Relaxed point defects in CdBe4Te5 (I-4m2)

Each is one defect in a periodic cell, named by the atoms that it adds and removes. Nearby atoms may have rearranged, and its site needn't be the most stable one. Unless it was free, the lattice is the bulk crystal's, which may come from another functional.

Cu in place of one Be atom (Be71Cd18CuTe90, charge -1), relaxed in r2SCAN+rVV10:
180
Lattice="-12.2219 -12.2219 0 -2.037 -10.1849 14.8058 -16.2958 8.1479 0" pbc="T T T"
Cd -16.299 -8.15 0
Cd -12.216 -8.135 0.002
Cd -8.16 -8.132 0
Cd -24.448 -4.073 0.003
Cd -0.004 0.001 0.002
Cd -16.294 4.072 -0.001
Cd -12.214 4.059 0.003
Cd -8.158 4.057 0.001
Te -16.294 -10.187 1.888
Te -12.219 -10.184 1.89
Te -24.444 -6.114 1.886
Te -20.371 -6.11 1.879
Te -16.294 -6.108 1.886
Te -12.232 -6.117 1.906
Te -8.139 -6.12 1.906
Te -24.439 -2.03 1.886
Te -20.366 -2.031 1.881
Te -16.295 -2.036 1.882
Te -12.229 -2.035 1.866
Te -8.145 -2.035 1.865
Te -4.077 -2.038 1.884
Te -20.367 2.049 1.882
Te -16.297 2.033 1.884
Te -12.235 2.043 1.907
Te -8.135 2.039 1.901
Te -16.296 6.111 1.89
Be -14.257 -10.186 3.248
Be -10.181 -10.185 3.248
Be -26.479 -6.108 3.249
Be -22.405 -6.108 3.241
Be -18.334 -6.103 3.236
Be -10.186 -6.115 3.247
Be -6.105 -6.116 3.244
Be -22.401 -2.034 3.244
Be -18.328 -2.031 3.24
Be -14.25 -2.034 3.234
Be -10.187 -2.037 3.218
Be -6.124 -2.036 3.233
Be -2.042 -2.037 3.245
Be -18.332 2.043 3.241
Be -10.183 2.04 3.239
Be -18.33 -10.175 3.251
Be -14.26 -6.118 3.254
Be -14.265 2.047 3.253
Te -18.336 -12.22 4.63
Te -14.26 -12.223 4.635
Te -10.188 -12.22 4.637
Te -14.265 -8.151 4.644
Te -26.489 -8.143 4.643
Te -22.404 -8.147 4.626
Te -18.331 -8.132 4.63
Te -10.184 -8.149 4.64
Te -6.099 -8.145 4.633
Te -22.4 -4.072 4.632
Te -18.329 -4.068 4.632
Te -14.262 -4.071 4.634
Te -10.189 -4.069 4.629
Te -6.114 -4.077 4.625
Te -2.041 -4.074 4.638
Te -18.33 0.005 4.633
Te -14.263 0.003 4.634
Te -10.191 -0.002 4.625
Be -20.376 -12.221 6.012
Be -16.302 -12.223 6.021
Be -12.224 -12.222 6.034
Be -12.222 -8.166 6.032
Be -8.137 -8.151 6.015
Be -28.522 -8.129 6.037
Be -24.437 -8.145 6.012
Be -20.369 -8.145 6.012
Be -16.304 -8.149 6.021
Be -24.439 -4.075 6.02
Be -20.364 -4.074 6.019
Be -16.293 -4.071 6.023
Be -12.222 -4.082 6.019
Be -8.151 -4.074 6.013
Be -4.086 -4.074 6.016
Be -20.364 -0.001 6.022
Be -16.294 0.009 6.025
Be -12.222 -0.001 6.018
Te -16.313 -14.268 7.39
Te -12.222 -14.25 7.42
Te -24.444 -10.183 7.395
Te -20.379 -10.181 7.392
Te -16.317 -10.177 7.392
Te -12.224 -10.193 7.418
Te -8.13 -10.179 7.389
Te -24.428 -6.121 7.389
Te -20.361 -6.113 7.397
Te -16.291 -6.111 7.399
Te -12.219 -6.118 7.405
Te -8.146 -6.111 7.395
Te -4.073 -6.114 7.4
Te -20.359 -2.037 7.4
Te -16.294 -2.032 7.402
Te -12.222 -2.043 7.398
Te -8.156 -2.037 7.395
Te -16.297 2.044 7.409
Be -18.342 -14.263 8.782
Be -14.283 -14.241 8.79
Be -10.16 -14.24 8.79
Be -26.478 -10.175 8.793
Be -22.41 -10.182 8.783
Be -18.344 -10.186 8.782
Be -14.284 -10.206 8.789
Be -10.161 -10.205 8.789
Be -6.101 -10.183 8.783
Be -22.398 -6.113 8.781
Be -18.326 -6.113 8.784
Be -14.256 -6.121 8.795
Be -10.18 -6.122 8.794
Be -6.111 -6.113 8.784
Be -2.038 -6.101 8.796
Be -18.327 -2.04 8.789
Be -14.256 -2.038 8.785
Be -10.186 -2.036 8.785
Te -14.339 -12.223 10.132
Te -10.107 -12.222 10.133
Te -18.335 -16.301 10.171
Te -14.254 -16.293 10.176
Te -26.485 -12.225 10.167
Te -22.422 -12.218 10.168
Te -18.37 -12.224 10.159
Te -14.252 -8.152 10.174
Te -10.188 -8.153 10.175
Te -26.485 -8.145 10.173
Te -22.404 -8.149 10.17
Te -18.332 -8.147 10.168
Te -6.107 -8.145 10.173
Te -22.371 -4.074 10.158
Te -18.317 -4.078 10.171
Te -14.252 -4.072 10.168
Te -10.184 -4.07 10.168
Te -18.332 -0.004 10.169
Be -16.318 -12.222 11.524
Cu -12.223 -12.235 11.541
Be -8.125 -12.22 11.524
Be -20.37 -16.299 11.565
Be -16.29 -16.288 11.561
Be -12.22 -16.328 11.599
Be -28.518 -12.253 11.564
Be -24.453 -12.204 11.562
Be -20.386 -12.223 11.557
Be -16.288 -8.16 11.559
Be -8.152 -8.159 11.563
Be -24.448 -8.135 11.56
Be -20.368 -8.146 11.561
Be -12.221 -8.121 11.602
Be -4.071 -8.146 11.566
Be -20.353 -4.073 11.556
Be -16.284 -4.092 11.564
Be -12.218 -4.044 11.564
Te -12.226 -18.39 12.916
Te -16.296 -18.329 12.92
Te -20.374 -14.259 12.918
Te -16.287 -14.25 12.904
Te -24.45 -14.233 12.917
Te -8.16 -14.247 12.903
Te -24.451 -10.172 12.919
Te -20.376 -10.186 12.915
Te -16.289 -10.194 12.905
Te -8.157 -10.195 12.908
Te -4.072 -10.186 12.919
Te -20.366 -6.108 12.916
Te -16.291 -6.124 12.92
Te -12.223 -6.056 12.917
Te -8.152 -6.117 12.918
Te -16.298 -2.064 12.918
Te -12.225 -14.35 12.958
Te -12.226 -10.107 12.953
Cd -22.409 -14.257 14.802
Cd -18.31 -14.258 14.793
Cd -14.241 -14.282 14.8
Cd -10.204 -14.283 14.801
Cd -6.136 -14.25 14.787
Cd -22.412 -10.174 14.802
Cd -18.314 -10.186 14.79
Cd -14.24 -10.16 14.799
Cd -10.209 -10.163 14.794
Cd -6.135 -10.186 14.796

Cu in place of one Be atom (Be71Cd18CuTe90, atomic moments summing to 0.7 μB), relaxed in r2SCAN+rVV10:
180
Lattice="-12.2219 -12.2219 0 -2.037 -10.1849 14.8058 -16.2958 8.1479 0" pbc="T T T"
Cd -12.218 -8.149 0.001
Cd -8.154 -8.144 -0.001
Cd -24.448 -4.074 0.001
Cd -12.209 -4.103 0.014
Cd -8.172 -4.101 0.018
Cd -12.205 0.024 0.011
Cd -8.174 0.032 0.017
Cd -0.008 0.001 0.002
Cd -16.3 4.076 0.001
Cd -12.22 4.073 0.002
Cd -8.155 4.07 -0.001
Te -16.296 -10.183 1.889
Te -12.221 -10.186 1.89
Te -24.445 -6.111 1.889
Te -20.371 -6.108 1.884
Te -16.294 -6.11 1.885
Te -12.227 -6.128 1.904
Te -8.142 -6.131 1.907
Te -24.441 -2.035 1.886
Te -20.364 -2.034 1.882
Te -16.29 -2.037 1.879
Te -12.22 -2.036 1.869
Te -8.151 -2.033 1.872
Te -4.081 -2.036 1.882
Te -20.369 2.043 1.882
Te -16.295 2.034 1.884
Te -12.226 2.051 1.903
Te -8.138 2.057 1.908
Te -16.299 6.111 1.889
Be -14.258 -10.185 3.246
Be -10.183 -10.185 3.245
Be -26.482 -6.11 3.246
Be -22.407 -6.108 3.243
Be -18.334 -6.102 3.237
Be -6.106 -6.115 3.246
Be -22.403 -2.034 3.241
Be -18.329 -2.032 3.24
Be -14.253 -2.035 3.238
Be -10.186 -2.036 3.234
Be -6.12 -2.036 3.237
Be -2.043 -2.038 3.242
Be -18.333 2.039 3.239
Be -14.263 2.043 3.249
Be -10.184 2.041 3.248
Be -18.328 -10.174 3.254
Be -14.262 -6.116 3.252
Be -10.185 -6.114 3.252
Te -18.337 -12.22 4.629
Te -14.263 -12.223 4.631
Te -10.189 -12.221 4.634
Te -26.488 -8.145 4.638
Te -22.407 -8.144 4.634
Te -18.333 -8.132 4.632
Te -14.265 -8.148 4.639
Te -10.186 -8.15 4.637
Te -6.103 -8.148 4.634
Te -22.404 -4.071 4.633
Te -18.33 -4.068 4.632
Te -14.259 -4.071 4.632
Te -10.187 -4.07 4.632
Te -6.115 -4.076 4.625
Te -2.042 -4.076 4.631
Te -18.331 0.003 4.632
Te -14.261 0.002 4.633
Te -10.187 0 4.631
Be -20.371 -12.221 6.016
Be -16.302 -12.225 6.016
Be -12.226 -12.223 6.022
Be -24.444 -8.152 6.014
Be -12.223 -8.156 6.024
Be -28.524 -8.141 6.024
Be -20.369 -8.145 6.017
Be -16.303 -8.145 6.018
Be -8.143 -8.145 6.013
Be -24.445 -4.075 6.016
Be -20.368 -4.074 6.018
Be -16.294 -4.071 6.021
Be -12.222 -4.078 6.019
Be -8.149 -4.074 6.015
Be -4.084 -4.079 6.011
Be -20.367 -0.002 6.021
Be -16.296 0.003 6.022
Be -12.222 -0.003 6.019
Te -16.311 -14.271 7.384
Te -12.226 -14.256 7.403
Te -24.443 -10.185 7.398
Te -20.372 -10.183 7.399
Te -16.314 -10.178 7.385
Te -12.227 -10.189 7.401
Te -8.138 -10.179 7.388
Te -24.437 -6.118 7.391
Te -20.368 -6.109 7.402
Te -16.293 -6.109 7.399
Te -12.22 -6.115 7.401
Te -8.146 -6.111 7.396
Te -4.075 -6.115 7.399
Te -20.368 -2.04 7.402
Te -16.296 -2.035 7.403
Te -12.219 -2.041 7.4
Te -8.151 -2.036 7.398
Te -16.296 2.039 7.403
Be -18.334 -14.266 8.781
Be -14.281 -14.26 8.772
Be -10.181 -14.261 8.778
Be -26.48 -10.185 8.788
Be -22.407 -10.185 8.784
Be -18.334 -10.184 8.783
Be -14.279 -10.189 8.773
Be -10.177 -10.184 8.774
Be -6.111 -10.18 8.785
Be -22.408 -6.113 8.784
Be -18.329 -6.111 8.785
Be -14.256 -6.114 8.789
Be -10.182 -6.113 8.787
Be -6.111 -6.112 8.784
Be -2.039 -6.109 8.788
Be -18.333 -2.039 8.788
Be -14.256 -2.039 8.784
Be -10.183 -2.037 8.786
Te -14.315 -12.225 10.101
Te -10.131 -12.22 10.11
Te -18.332 -16.299 10.17
Te -14.255 -16.298 10.167
Te -26.48 -12.227 10.169
Te -22.405 -12.22 10.172
Te -18.336 -12.225 10.165
Te -26.487 -8.151 10.169
Te -22.406 -8.148 10.169
Te -18.331 -8.147 10.169
Te -14.252 -8.148 10.166
Te -10.189 -8.146 10.168
Te -6.111 -8.146 10.172
Te -22.402 -4.073 10.166
Te -18.331 -4.077 10.173
Te -14.257 -4.072 10.17
Te -10.184 -4.07 10.17
Te -18.333 -0.003 10.17
Be -16.29 -12.225 11.549
Be -20.369 -16.3 11.562
Be -16.29 -16.298 11.556
Be -12.227 -16.341 11.585
Be -28.517 -12.254 11.562
Be -24.444 -12.208 11.562
Be -20.367 -12.225 11.563
Cu -12.228 -12.235 11.554
Be -8.156 -12.217 11.552
Be -16.287 -8.151 11.555
Be -24.45 -8.141 11.557
Be -20.368 -8.146 11.56
Be -12.222 -8.108 11.586
Be -8.154 -8.149 11.558
Be -4.073 -8.145 11.564
Be -20.37 -4.071 11.566
Be -16.293 -4.089 11.565
Be -12.22 -4.046 11.562
Te -12.224 -18.387 12.916
Te -16.296 -18.33 12.918
Te -20.357 -14.262 12.918
Te -16.273 -14.259 12.907
Te -12.218 -14.349 12.944
Te -8.17 -14.251 12.908
Te -24.444 -14.236 12.918
Te -24.442 -10.173 12.917
Te -20.358 -10.186 12.914
Te -16.273 -10.19 12.906
Te -8.17 -10.185 12.913
Te -4.086 -10.182 12.92
Te -12.217 -10.108 12.938
Te -20.377 -6.109 12.917
Te -16.3 -6.123 12.92
Te -12.226 -6.062 12.918
Te -8.151 -6.116 12.917
Te -16.303 -2.062 12.919
Cd -18.335 -18.335 14.804
Cd -22.404 -14.258 14.803
Cd -18.312 -14.262 14.801
Cd -6.134 -14.253 14.798
Cd -22.403 -10.18 14.804
Cd -18.312 -10.184 14.799
Cd -6.134 -10.181 14.803
